Relaxed crystal structures

ZnBeO2 (Pna21), relaxed in r2SCAN:
{"group": "Pna2_1", "cell": {"a": 4.994, "b": 6.003, "c": 14.364}, "sites": [["Be", "4a", 0.2077, 0.1242, 0], ["Zn", "4a", 0.2213, 0.627, -0.0009], ["O", "4a", 0.1877, 0.0935, 0.1143], ["O", "4a", 0.2406, 0.6568, 0.135], ["Be", "4a", 0.557, 0.6256, 0.1667], ["Zn", "4a", 0.553, 0.123, 0.1646], ["O", "4a", 0.5584, 0.5954, 0.2816], ["O", "4a", 0.6021, 0.156, 0.3003], ["Be", "4a", 0.9201, 0.1252, 0.3316], ["Zn", "4a", 0.922, 0.6237, 0.3336], ["O", "4a", 0.9193, 0.0946, 0.4462], ["O", "4a", 0.9704, 0.653, 0.47]]}

LiGaO2 (P212121), relaxed in r2SCAN:
{"group": "P2_12_12_1", "cell": {"a": 16.187, "b": 6.371, "c": 5.045}, "sites": [["Ga", "4a", 0.2767, 0.1262, 0.0727], ["Ga", "4a", 0.3893, 0.6248, 0.5739], ["Ga", "4a", 0.4424, 0.3723, 0.0718], ["Li", "4a", 0.2769, 0.624, 0.0699], ["Li", "4a", 0.3894, 0.1247, 0.5688], ["Li", "4a", 0.4399, 0.8761, 0.0548], ["O", "4a", 0.2728, 0.1132, 0.44], ["O", "4a", 0.2804, 0.6374, 0.4639], ["O", "4a", 0.3854, 0.1377, 0.9598], ["O", "4a", 0.393, 0.6112, 0.941], ["O", "4a", 0.4379, 0.3861, 0.4407], ["O", "4a", 0.4447, 0.8637, 0.4689]]}
